Relaxed surfaces of Sc3Al2ZnGaO10 (Cm)

Miller indices refer to the conventional cell with roughly a = 5.6 Å, b = 9.7 Å, c = 20.1 Å, beta = 95.3°. A slab's termination, or an adsorbate's site, needn't be the most stable one. Unless it was free, the lattice is the bulk crystal's, which may come from another functional.

A (113) slab (18 Al, 9 Ga, 90 O, 27 Sc and 9 Zn atoms), relaxed in r2SCAN with the first 63 atoms held:
153
Lattice="5.6188 0 0 -1.8758 25.7023 0 0 0 26.2339" pbc="T T F"
O 5.577 0.437 11.032
Ga 3.723 0.538 11.011
O 0.934 18.518 11.012
O -0.871 23.66 11.149
O 0.886 3.222 11.225
O 3.745 11.083 11.234
Al 2.813 18.707 11.169
O 0.056 21.073 11.154
Zn 2.802 3.625 11.428
Al 1.881 11.246 11.373
O 4.617 13.623 11.353
O -0.068 16.186 11.353
O 0.019 6.18 11.491
O 4.714 8.743 11.529
Sc 3.726 21.803 11.592
Sc 0.934 14.344 11.801
Sc 3.755 6.912 12.065
O 1.928 22.731 12.217
O 2.674 20.12 12.326
Ga -0.922 25.202 12.287
O 3.876 2.291 12.437
O 2.739 15.306 12.436
Al -0.005 17.681 12.429
O 0.888 25.532 12.416
O 1.997 12.666 12.528
O 3.745 17.788 12.514
Al 4.673 10.229 12.623
Ga 0.017 2.712 12.749
O 2.757 5.183 12.717
O 1.92 7.823 12.659
O 0.931 10.31 12.701
Sc 0.943 21.119 13.108
Sc 3.743 13.652 13.328
Sc 0.946 6.115 13.443
O 0.071 19.183 13.479
Zn 1.889 24.244 13.536
O 0.878 1.336 13.611
O -1.065 21.684 13.578
O 4.615 11.713 13.7
Al 2.801 16.664 13.681
O -1.773 24.455 13.74
O 0.129 14.21 13.784
O 0.929 16.767 13.77
O 0.02 4.166 13.926
Al 1.867 9.196 13.893
Zn 2.821 1.571 13.954
O 4.594 6.74 13.992
O 3.744 9.286 13.961
Sc 3.753 19.746 14.121
Sc 0.934 12.298 14.317
Sc 3.712 4.88 14.562
O 3.744 15.448 14.787
O 0.892 23.069 14.807
Ga -0.962 23.17 14.786
Al 0.004 15.636 14.944
O 2.866 18.003 14.929
O 1.939 20.59 14.924
O 3.696 0.152 15
O 0.936 8.013 15.009
Al 4.691 8.176 15.148
O 1.808 10.553 15.128
O 2.742 13.116 15.128
Zn -0.007 0.555 15.203
O 3.806 5.783 7.382
O 3.213 19.616 7.453
O 2.126 16.585 7.606
O 0.721 13.328 7.69
O 2.687 9.275 7.843
Zn -0.228 6.521 7.901
Sc 3.65 17.785 7.949
Al -0.752 14.09 8.022
Sc 0.683 24.958 8.074
O -0.058 2.7 8.312
O 0.899 0.049 8.426
Sc 0.951 9.853 8.369
O -0.094 23.328 8.505
O 1.083 5.396 8.691
O -0.836 15.644 8.658
O -0.14 18.3 8.701
Al 2.801 20.632 8.739
Ga 2.801 5.919 8.836
O 3.635 13.085 8.787
Ga 3.964 2.971 8.874
O -0.031 8.166 8.885
O -0.714 10.805 8.987
Al 1.871 13.408 8.984
O 1.092 20.772 9.018
Sc 1.03 16.753 9.169
Sc 3.717 9.241 9.49
O 3.014 22.313 9.481
Sc 3.84 24.165 9.469
Zn 0.877 1.656 9.614
O 2.919 1.72 9.72
O 1.814 24.798 9.696
O 3.691 4.462 9.895
Al 0.009 19.643 9.866
O 1.871 14.821 9.972
O 2.974 17.376 9.972
Al 4.707 12.178 10.126
O 3.757 19.885 10.114
Sc 0.966 22.552 10.147
Zn 0.162 4.728 10.212
O 2.843 7.206 10.16
O 1.017 12.329 10.196
O 1.756 9.785 10.263
Sc 3.771 15.624 10.597
Sc 0.897 7.969 10.802
O 2.821 3.141 15.211
Sc 0.92 18.716 15.275
O 1.894 5.707 15.391
Sc 3.768 11.321 15.398
Sc 0.951 3.817 15.831
O -0.835 19.59 15.995
O -0.162 12.205 16.144
O 0.962 14.6 16.138
Ga 1.833 22.164 16.087
O 3.7 22.476 16.135
O 4.794 4.794 16.233
Al 2.797 14.678 16.245
O 0.007 16.98 16.152
O 4.741 9.597 16.334
O 5.446 2.147 16.442
Al 1.719 7.195 16.485
O 3.602 7.299 16.674
O -0.693 25.442 16.658
Ga 1.202 25.411 16.709
Sc 3.842 17.789 16.871
Sc 0.793 10.634 16.978
Sc 3.674 3.226 17.327
O 2.768 16.14 17.258
O 1.909 23.9 17.42
O 1.913 9.061 17.524
Al 0.159 13.702 17.483
O 3.862 13.671 17.504
Al 4.674 5.91 17.551
O 0.446 6.912 17.645
O 1.151 21.334 17.641
O 1.683 3.39 17.676
O 2.122 18.696 17.663
Sc 1.141 1.525 17.817
O 3.135 1.206 17.85
Zn -0.337 20.084 17.861
Sc 3.727 9.029 17.981
Sc 0.905 16.711 18.028
Zn 3.531 23.086 17.958
O 1.379 12.321 18.121
Ga 2.527 20.313 18.229
Al 3.072 12.42 18.356
O -0.535 18.231 18.441
O 3.93 10.948 18.534
O 3.993 4.75 18.605
O 0.379 14.97 18.671
O 3.893 21.328 18.76

A (100) slab (24 Al, 12 Ga, 120 O, 36 Sc and 12 Zn atoms), relaxed in r2SCAN with the first 84 atoms held:
204
Lattice="9.7323 0 0 0 20.028 0 0 0 26.7999" pbc="T T F"
O 0 9.614 11.262
O 4.866 19.463 11.31
O 4.866 15.787 11.375
Al 1.629 17.619 11.35
Al 4.866 17.621 11.356
Al 8.104 17.619 11.35
Sc 0 5.975 11.482
Sc 3.219 6.229 11.502
Sc 6.513 6.229 11.502
O 1.511 15.808 11.595
O 8.221 15.808 11.595
O 0 3.526 11.731
O 3.242 3.203 11.767
O 6.49 3.203 11.767
Sc 0 0.227 12.045
Sc 3.244 0.652 12.005
Sc 6.488 0.652 12.005
O 3.248 17.572 12.298
O 6.485 17.572 12.298
O 0 17.952 12.259
O 4.866 5.228 12.418
Sc 3.26 15.05 12.54
Sc 6.473 15.05 12.54
O 1.692 5.241 12.567
O 8.04 5.241 12.567
Sc 0 14.624 12.554
Al 1.612 3.401 12.684
Al 4.866 3.402 12.695
Al 8.121 3.401 12.684
O 1.512 1.573 12.797
O 8.221 1.573 12.797
O 3.159 11.646 12.793
O 6.574 11.646 12.793
O 0 12.06 12.896
O 4.866 1.589 12.983
Ga 0 9.212 13.044
Zn 3.255 9.34 13.063
Zn 6.477 9.34 13.063
O 0 7.35 13.213
O 3.286 7.33 13.288
O 6.446 7.33 13.288
O 4.866 14.017 13.452
O 1.734 13.987 13.63
O 7.998 13.987 13.63
Zn 4.866 12.027 13.718
Ga 1.645 12.075 13.756
Ga 8.087 12.075 13.756
O 1.513 9.818 13.891
O 8.219 9.818 13.891
O 3.129 19.707 13.913
O 6.603 19.707 13.913
O 4.866 9.876 14.058
Al 3.237 17.882 14.147
Al 6.495 17.882 14.147
O 0 19.726 14.107
O 0 16.049 14.172
Al 0 17.883 14.153
Sc 4.866 6.237 14.279
Sc 1.647 6.491 14.299
Sc 8.085 6.491 14.299
O 3.355 16.07 14.392
O 6.377 16.07 14.392
O 4.866 3.789 14.528
O 1.624 3.465 14.564
O 8.108 3.465 14.564
Sc 4.866 0.489 14.842
Sc 1.622 0.914 14.802
Sc 8.11 0.914 14.802
O 1.618 17.834 15.095
O 8.114 17.834 15.095
O 4.866 18.214 15.056
O 0 5.49 15.215
Sc 1.607 15.313 15.337
Sc 8.126 15.313 15.337
O 3.174 5.504 15.364
O 6.558 5.504 15.364
Sc 4.866 14.886 15.351
Al 0 3.664 15.492
Al 3.255 3.663 15.481
Al 6.478 3.663 15.481
O 3.355 1.835 15.594
O 6.378 1.835 15.594
O 1.708 11.908 15.59
O 8.025 11.908 15.59
O 3.301 6.414 7.72
O 6.431 6.414 7.72
O 0 6.629 7.651
Zn 3.27 8.277 7.817
Zn 6.463 8.277 7.817
Ga 0 8.396 7.843
O 1.592 9.108 8.175
O 8.14 9.108 8.175
O 3.144 19.092 8.308
O 6.588 19.092 8.308
O 4.866 9.137 8.369
O 0 19.206 8.427
O 0 15.726 8.474
O 3.345 15.632 8.664
O 6.387 15.632 8.664
Al 0 17.48 8.734
Sc 4.866 5.493 8.761
Sc 1.64 5.875 8.79
Sc 8.092 5.875 8.79
Al 3.24 17.386 8.754
Al 6.493 17.386 8.754
O 4.866 3.342 9.042
O 1.625 2.701 9.107
O 8.107 2.701 9.107
Sc 1.65 0.406 9.222
Sc 8.082 0.406 9.222
Sc 4.866 19.903 9.281
O 0 4.859 9.613
O 1.617 17.315 9.59
O 8.116 17.315 9.59
O 4.866 17.673 9.56
Sc 1.587 14.97 9.711
Sc 8.146 14.97 9.711
Al 3.251 3.077 9.844
Al 6.482 3.077 9.844
Sc 4.866 14.468 9.753
Al 0 3.032 9.863
O 3.09 4.911 9.864
O 6.643 4.911 9.864
O 3.434 1.217 9.985
O 6.298 1.217 9.985
O 1.719 11.468 10.031
O 8.014 11.468 10.031
O 4.866 12.135 10.108
O 0 1.182 10.226
Ga 4.866 8.903 10.215
Zn 1.634 9.467 10.18
Zn 8.098 9.467 10.18
O 4.866 7.001 10.376
O 1.566 7.02 10.451
O 8.166 7.02 10.451
O 0 13.908 10.541
Zn 0 11.876 10.766
O 3.081 13.889 10.75
O 6.651 13.889 10.75
Ga 3.213 11.942 10.898
Ga 6.519 11.942 10.898
O 3.379 9.467 11.086
O 6.353 9.467 11.086
O 1.755 19.442 11.106
O 7.977 19.442 11.106
O 0 1.848 15.814
Ga 4.866 9.387 15.847
O 4.866 12.416 15.76
Zn 1.561 9.533 15.922
Zn 8.171 9.533 15.922
O 1.599 7.458 16.242
O 4.866 7.519 16.187
O 8.133 7.458 16.242
O 0 14.229 16.441
O 3.107 14.329 16.54
O 6.626 14.329 16.54
O 3.353 10.057 16.616
O 6.38 10.057 16.616
Zn 0 12 16.568
Ga 3.257 11.967 16.562
Ga 6.476 11.967 16.562
O 1.812 0.065 16.76
O 7.92 0.065 16.76
O 4.866 16.337 16.847
O 0 10.05 16.856
O 4.866 0.048 16.97
Al 1.629 18.241 16.963
Al 4.866 18.187 16.967
Al 8.103 18.241 16.963
Sc 0 6.374 17.092
Sc 3.201 6.511 17.132
Sc 6.532 6.511 17.132
O 1.432 16.428 17.149
O 8.3 16.428 17.149
O 0 4.02 17.247
O 3.242 3.732 17.274
O 6.491 3.732 17.274
Sc 0 0.803 17.63
Sc 3.262 1.278 17.573
Sc 6.47 1.278 17.573
O 0 18.684 17.693
O 3.25 18.03 17.76
O 6.482 18.03 17.76
Sc 3.264 15.813 18.009
Sc 6.469 15.813 18.009
Al 1.602 3.856 18.096
Al 4.866 3.902 18.11
Al 8.13 3.856 18.096
Sc 0 15.401 18.066
O 4.866 5.646 18.184
O 1.684 5.614 18.268
O 8.048 5.614 18.268
O 1.547 2.155 18.499
O 8.186 2.155 18.499
O 3.202 12.222 18.474
O 6.53 12.222 18.474
O 4.866 2.236 18.629
O 0 12.36 18.715
Zn 4.866 13.222 18.811
Ga 1.671 13.077 18.883
Ga 8.062 13.077 18.883
O 4.866 15.027 19.119
O 1.69 14.797 19.228
O 8.042 14.797 19.228

A (113) slab (18 Al, 9 Ga, 90 O, 27 Sc and 9 Zn atoms), relaxed in r2SCAN with the first 64 atoms held:
153
Lattice="5.6188 0 0 -1.8758 25.7023 0 0 0 26.211" pbc="T T F"
O 0.81 2.121 11.02
Zn 3.764 4.682 10.977
O 0.877 7.476 11.052
O -1.004 17.853 11.142
Al 2.801 22.804 11.122
O 0.102 4.893 11.181
O 0.128 20.35 11.225
O 0.929 22.907 11.211
Al 1.866 15.337 11.335
Zn 2.82 7.711 11.395
O 0.019 10.307 11.367
O 4.593 12.881 11.433
O 3.744 15.426 11.402
Sc 0.009 0.184 11.562
Sc 0.933 18.438 11.758
Sc 3.712 11.021 12.004
O 2.767 3.507 12.248
Ga 0.913 3.608 12.227
O 3.743 21.588 12.228
O 3.814 1.027 12.365
O 3.695 6.292 12.441
Al 0.003 21.777 12.386
O 2.865 24.143 12.37
O 0.936 14.153 12.45
Zn -0.008 6.695 12.645
Al -0.929 14.316 12.589
O 1.807 16.693 12.569
O 2.741 19.256 12.569
O 2.828 9.25 12.707
O 1.904 11.813 12.745
Sc 0.916 24.873 12.808
Sc 3.743 17.414 13.017
Sc 0.945 9.982 13.281
O 0.994 0.098 13.434
Ga 3.763 2.57 13.503
O -0.136 23.19 13.542
O -0.046 2.9 13.632
Al 2.804 20.751 13.645
O 1.066 5.361 13.653
O -0.813 15.736 13.744
O -0.071 18.376 13.652
O 0.935 20.858 13.73
Al 1.863 13.299 13.839
O -0.053 8.253 13.933
O 4.729 10.893 13.875
O 3.74 13.38 13.917
Ga 2.826 5.782 13.966
Sc 3.752 24.189 14.324
Sc 0.933 16.722 14.544
Sc 3.755 9.185 14.659
O 2.88 22.253 14.695
Zn 0.955 1.612 14.752
O 3.687 4.406 14.827
O 1.744 24.754 14.795
O 1.805 14.783 14.917
Al -0.008 19.734 14.897
O 2.912 1.823 14.957
O 2.938 17.28 15
O 3.738 19.837 14.986
O 2.829 7.236 15.142
Al 4.676 12.266 15.11
Zn 0.011 4.641 15.17
O 1.784 9.811 15.208
O 0.935 12.356 15.177
O 3.267 23.642 7.344
O 2.386 12.82 7.702
O 1.569 16 7.686
O 0.848 18.622 7.918
Zn 1.229 11.383 7.968
Ga 3.836 6.794 8.069
Al -0.831 18.452 8.059
Sc 2.552 3.847 8.282
Sc 0.98 14.306 8.3
Sc 3.884 22.098 8.304
O 1.864 1.955 8.375
O 0.676 4.296 8.521
O 0.945 9.58 8.508
O -1.235 20.026 8.559
Al 2.776 24.709 8.594
O -0.036 7.037 8.704
O 3.762 17.262 8.704
Al 1.865 17.332 8.766
O 0.136 22.296 8.801
O 1.071 24.86 8.84
O -0.077 12.308 8.978
O -0.882 14.813 9.023
Sc 0.078 2.473 9.241
Zn 2.647 9.7 9.275
Sc 3.708 13.084 9.312
Sc 0.898 20.459 9.306
O 4.93 0.555 9.427
O 3.792 3.051 9.622
O 2.739 5.591 9.583
Ga 0.86 5.827 9.712
O 3.788 8.386 9.835
Al 0.096 23.806 9.848
Sc 2.84 1.111 9.933
Ga 0.016 8.725 9.901
O 2.651 21.435 9.865
O 3.794 23.709 9.885
Al -0.941 16.267 10.039
O 2.042 18.808 10.032
O 1.917 13.995 10.116
O 2.725 11.332 10.202
O 0.922 16.489 10.215
Sc 3.675 19.769 10.802
Sc 0.862 12.288 10.896
O -0.026 25.272 10.974
Sc 0.938 22.857 15.354
Sc 3.828 15.425 15.536
O 0.002 0.637 16.034
O 0.903 18.498 15.974
Ga 3.729 0.553 16.082
O 0.023 21.12 16.091
O -0.862 23.772 16.142
Sc 0.853 8.228 16.167
Al 2.775 18.75 16.176
O 3.671 11.279 16.305
O -0.058 6.211 16.438
Al 1.75 11.198 16.389
O -0.955 13.613 16.393
O -0.037 16.136 16.358
Zn 2.963 3.488 16.479
Sc 3.659 21.685 16.61
Sc 0.968 14.282 16.661
O 4.384 8.743 16.759
O 0.855 3.522 16.859
Sc 3.623 6.84 16.907
O 2.562 20.134 17.268
O 1.932 22.682 17.26
O 3.881 2.125 17.386
O 0.752 10.121 17.357
O 3.673 17.658 17.437
Ga 0.047 1.916 17.524
Al -0.061 17.833 17.547
Al 4.673 10.303 17.598
O 1.711 12.609 17.56
O 2.807 15.017 17.644
Ga -0.551 24.916 17.603
O 1.237 25.297 17.561
O 3.03 5.076 17.674
O 1.82 7.363 17.749
Sc 1.168 5.484 17.853
Sc 3.547 12.937 18.005
Sc 0.827 20.945 17.97
Al 2.542 16.616 18.195
O -0.13 19.385 18.335
Zn 2.56 24.162 18.276
O -1.019 22.205 18.473
O 0.573 0.565 18.602
O 0.982 16.93 18.663
O 4.197 11.357 18.866
O -1.266 23.601 18.863

A (10-1) slab (24 Al, 12 Ga, 120 O, 36 Sc and 12 Zn atoms), relaxed in r2SCAN with the first 72 atoms held:
204
Lattice="9.7323 0 0 0 20.2898 0 0 0 26.9433" pbc="T T F"
Zn 4.866 10.586 11.427
Ga 1.645 10.623 11.477
Ga 8.087 10.623 11.477
O 3.248 16.308 11.591
O 6.485 16.308 11.591
O 4.866 12.573 11.72
O 0 16.684 11.658
O 1.734 12.495 11.882
O 7.998 12.495 11.882
Sc 0 18.957 12.087
Sc 3.244 19.377 12.166
Sc 6.488 19.377 12.166
O 4.866 5.711 12.412
O 1.58 5.672 12.48
O 8.152 5.672 12.48
O 3.242 1.604 12.64
O 6.49 1.604 12.64
O 0 1.926 12.695
Ga 4.866 7.548 12.764
Zn 1.611 7.665 12.817
Zn 8.121 7.665 12.817
O 0 14.328 12.972
Sc 0 4.347 13.13
Sc 3.219 4.587 13.22
Sc 6.513 4.587 13.22
O 1.708 9.957 13.193
O 8.025 9.957 13.193
O 3.355 14.288 13.189
O 6.377 14.288 13.189
O 1.512 20.044 13.181
O 8.221 20.044 13.181
O 4.866 10.326 13.407
O 4.866 20.008 13.364
Al 0 16.096 13.459
Al 3.237 16.096 13.453
Al 6.495 16.096 13.453
Al 1.612 1.542 13.576
Al 4.866 1.54 13.587
Al 8.121 1.542 13.576
O 3.353 7.897 13.745
O 6.379 7.897 13.745
O 3.129 17.915 13.731
O 6.603 17.915 13.731
O 4.866 3.372 13.824
Sc 4.866 12.885 13.785
O 0 7.906 13.922
Sc 1.607 13.299 13.889
Sc 8.126 13.299 13.889
O 0 17.88 13.923
O 1.692 3.343 13.972
O 8.04 3.343 13.972
Zn 0 10.067 14.187
Ga 3.221 10.104 14.237
Ga 6.511 10.104 14.237
O 1.618 15.789 14.352
O 8.114 15.789 14.352
O 4.866 16.165 14.419
O 0 12.054 14.481
O 3.132 11.976 14.643
O 6.6 11.976 14.643
Sc 4.866 18.438 14.848
Sc 1.622 18.858 14.927
Sc 8.11 18.858 14.927
O 0 5.192 15.173
O 3.286 5.153 15.24
O 6.446 5.153 15.24
O 1.624 1.085 15.401
O 8.108 1.085 15.401
O 4.866 1.407 15.456
Ga 0 7.029 15.524
Zn 3.255 7.146 15.578
Zn 6.477 7.146 15.578
O 0 15.682 7.417
O 1.748 11.088 7.632
O 7.984 11.088 7.632
O 3.35 15.493 7.598
O 6.382 15.493 7.598
Zn 0 10.615 7.993
O 4.866 11.755 8.025
Al 3.235 17.127 8.209
Al 6.497 17.127 8.209
Al 0 17.247 8.213
O 3.143 18.892 8.233
O 6.589 18.892 8.233
O 0 8.754 8.283
Sc 4.866 14.101 8.295
Sc 1.551 14.581 8.41
Sc 8.181 14.581 8.41
O 0 18.993 8.371
Ga 3.151 11.415 8.643
Ga 6.581 11.415 8.643
O 0 13.371 8.858
O 1.612 16.836 9.004
O 8.12 16.836 9.004
O 3.06 13.261 9.098
O 6.673 13.261 9.098
O 4.866 17.18 9.069
Sc 4.866 19.375 9.372
Sc 1.653 19.93 9.449
Sc 8.08 19.93 9.449
O 0 6.219 9.872
O 3.302 6.151 9.86
O 6.43 6.151 9.86
Ga 0 8.084 9.893
O 1.628 1.911 9.968
O 8.105 1.911 9.968
O 4.866 2.589 10.077
Zn 3.19 8.056 10.207
Zn 6.543 8.056 10.207
O 4.866 14.851 10.24
O 3.165 10.441 10.32
O 6.568 10.441 10.32
O 3.443 0.225 10.4
O 6.289 0.225 10.4
Sc 4.866 4.847 10.415
Sc 1.629 5.18 10.5
Sc 8.104 5.18 10.5
O 1.492 14.825 10.497
O 8.24 14.825 10.497
O 0 0.126 10.626
Al 3.26 2.078 10.75
Al 6.472 2.078 10.75
O 0 10.945 10.698
Al 0 2.02 10.763
Al 1.625 16.61 10.8
Al 4.866 16.595 10.797
Al 8.107 16.61 10.8
Sc 0 13.299 10.901
O 1.479 8.451 11.033
O 8.253 8.451 11.033
O 1.755 18.45 11.006
O 7.977 18.45 11.006
O 0 3.871 11.067
Sc 3.232 13.807 11.115
Sc 6.5 13.807 11.115
O 4.866 8.441 11.176
O 4.866 18.374 11.235
O 3.09 3.877 11.267
O 6.643 3.877 11.267
O 4.866 13.757 15.664
Sc 4.866 3.796 15.862
Sc 1.642 3.998 15.922
Sc 8.09 3.998 15.922
O 3.37 19.541 15.913
O 6.362 19.541 15.913
O 3.25 9.374 15.971
O 6.482 9.374 15.971
O 1.418 13.726 15.998
O 8.315 13.726 15.998
O 0 9.739 16.118
O 0 19.465 16.12
Al 0 0.997 16.223
Al 3.255 1.039 16.236
Al 6.478 1.039 16.236
Al 1.626 15.592 16.26
Al 4.866 15.565 16.251
Al 8.106 15.592 16.26
O 0 2.804 16.479
Sc 0 12.305 16.466
Sc 3.252 12.905 16.611
Sc 6.48 12.905 16.611
O 1.827 17.475 16.581
O 7.906 17.475 16.581
O 3.139 2.814 16.72
O 6.593 2.814 16.72
O 1.477 7.496 16.716
O 8.256 7.496 16.716
O 4.866 17.401 16.788
O 4.866 7.281 16.92
Ga 1.672 9.656 16.894
Ga 8.06 9.656 16.894
Zn 4.866 9.998 16.887
O 3.248 15.146 16.942
O 6.484 15.146 16.942
O 0 15.857 17.049
O 1.748 11.407 17.376
O 7.985 11.407 17.376
O 4.866 11.782 17.384
Sc 0 17.947 17.588
Sc 3.268 18.488 17.686
Sc 6.464 18.488 17.686
O 4.866 4.408 17.818
O 3.25 0.58 18
O 6.483 0.58 18
O 0 0.894 18.048
O 1.441 4.48 17.98
O 8.291 4.48 17.98
Zn 1.936 6.339 18.172
Zn 7.796 6.339 18.172
Ga 4.866 6.202 18.426
Sc 0 3.063 18.537
Sc 3.213 3.512 18.729
Sc 6.519 3.512 18.729
Al 1.624 0.518 18.819
Al 8.108 0.518 18.819
O 1.538 19.059 18.784
O 8.195 19.059 18.784
Al 4.866 0.602 18.855
O 4.866 19.13 18.957
O 3.303 5.861 19.333
O 6.43 5.861 19.333
O 4.866 2.273 19.405
O 1.704 2.177 19.456
O 8.028 2.177 19.456

A (021) slab (18 Al, 9 Ga, 90 O, 27 Sc and 9 Zn atoms), relaxed in r2SCAN with the first 86 atoms held:
153
Lattice="5.6184 0 0 -0.9393 20.5256 0 0 0 31.1755" pbc="T T F"
Zn 1.868 12.274 11.728
O 1.01 19.077 11.863
O 1.064 4.403 11.99
Sc 4.689 18.236 11.97
O 2.866 17.078 12.121
O 1.904 10.303 12.177
Sc 2.812 3.17 12.291
O 4.816 2.471 12.462
Sc 0.023 9.416 12.462
O 4.623 14.896 12.681
Ga 2.813 15.239 12.662
O 2.811 0.923 12.84
O 3.801 8.374 12.763
Al 4.69 0.685 12.898
Al 3.745 6.565 13.122
O 0.005 6.459 13.16
Zn 4.677 12.664 13.325
O 2.737 13.075 13.326
O 3.598 19.435 13.331
O 3.687 4.762 13.459
Sc 1.855 18.203 13.632
Sc 0.003 3.97 13.766
O 4.714 10.707 13.834
O -0.117 17.534 13.795
Sc 2.832 9.788 13.99
O 1.812 2.882 14.15
O 0.991 8.726 14.203
O 1.956 15.692 14.245
Zn -0.039 15.585 14.271
O 0.005 0.936 14.502
Al 1.875 1.07 14.48
O 2.814 6.842 14.733
Al 0.935 6.954 14.718
O 0.1 13.474 14.786
O 1.01 19.794 14.799
Ga 1.837 12.924 14.92
Sc 4.689 18.998 15.092
O 0.877 5.199 15.249
Sc 2.813 4.354 15.342
O 1.831 11.107 15.363
O 4.621 3.212 15.502
O 2.866 17.9 15.491
Sc -0.021 9.934 15.65
O 3.65 9.127 15.847
Ga 2.813 16.019 15.858
Al 4.684 1.452 16.043
O 4.623 15.706 15.999
O 2.814 1.322 16.085
O -0.001 7.544 16.233
Al 3.756 7.336 16.284
O 2.737 13.792 16.266
Zn 4.677 13.428 16.455
O 3.819 20.231 16.59
O 3.874 5.557 16.718
Sc 1.88 19.39 16.697
O 0.057 18.232 16.849
O 4.714 11.456 16.905
Sc 0.003 4.324 17.019
O 2.006 3.625 17.189
Sc 2.832 10.569 17.19
O 1.814 16.05 17.408
Ga 0.004 16.393 17.389
O 0.991 9.528 17.49
Al 1.881 1.839 17.625
O 0.002 2.077 17.567
Al 0.935 7.718 17.849
O 2.814 7.612 17.888
O 1.728 0.063 18.059
Zn 1.868 13.818 18.053
O -0.072 14.228 18.053
O 0.877 5.916 18.186
Sc 4.664 19.357 18.359
Sc 2.813 5.123 18.494
O 2.692 18.688 18.522
O 1.904 11.861 18.562
Sc 0.023 10.942 18.717
O 4.621 4.036 18.877
O 3.801 9.879 18.931
Zn 2.771 16.739 18.998
O 4.765 16.846 18.972
O 2.814 2.09 19.23
Al 4.684 2.224 19.208
Al 3.745 8.108 19.445
O 4.758 0.422 19.526
O 0.005 7.996 19.46
O 2.909 14.628 19.513
O 4.48 8.896 7.426
Sc 2.852 8.055 7.867
O 1.015 7.003 7.954
O -0.034 11.795 8.534
O 2.922 5.182 8.639
Al 1.146 5.412 8.634
O 0.916 3.64 8.685
Zn 1.696 11.393 8.904
Sc -0.049 8.612 8.987
O 1.927 9.424 9.007
Sc 2.84 2.994 9.142
O 4.465 1.661 9.37
O 3.824 7.531 9.558
O 1.749 20.188 9.863
Al 3.494 20.497 9.938
O 0.046 5.66 10.093
Al 3.826 5.784 10.062
Ga 4.654 11.736 10.053
O 2.904 12.183 10.065
O 3.784 18.725 10.087
Sc 0.023 3.139 10.522
Sc 1.886 17.978 10.474
O 3.753 3.997 10.612
O 1.839 2.084 10.725
O 4.671 9.936 10.66
O 0.217 16.703 10.763
Sc 2.796 8.81 10.905
O 0.895 7.976 11.156
Ga 0.171 14.888 11.241
Al 1.828 0.318 11.27
O 1.92 14.518 11.28
O -0.01 0.213 11.394
O -0.121 12.793 11.429
O 2.84 6.335 11.55
Al 0.98 6.21 11.585
Ga 4.649 13.97 19.675
Sc 1.877 20.198 19.77
O 3.66 6.345 20.018
O 4.42 12.204 20.054
O 1.72 4.408 20.165
Sc -0.011 5.607 20.153
Sc 2.803 10.899 20.26
O 0.074 19.028 20.312
O 0.868 10.232 20.608
Al 1.814 2.663 20.741
Ga -0.067 17.143 20.662
O -0.044 2.441 20.82
Al 1.158 8.472 20.825
Zn 1.66 14.868 20.835
O 2.9 8.782 20.865
O -0.145 15.02 20.96
O 1.863 16.857 20.951
O 1.965 0.908 21.297
Sc 0.005 0.252 21.532
O 1.175 6.81 21.496
Sc 2.747 5.423 21.609
O 2.931 19.557 21.56
O 4.733 4.771 21.954
Al 4.408 3.043 22.156
O 2.659 3.356 22.15
Ga 2.854 17.83 22.218
O 4.59 17.23 22.311
O 4.372 1.43 22.883
Sc 2.823 0.078 22.967
O -0.064 20.166 23.297
Zn 0.109 18.302 23.393
O 1.969 18.353 23.712
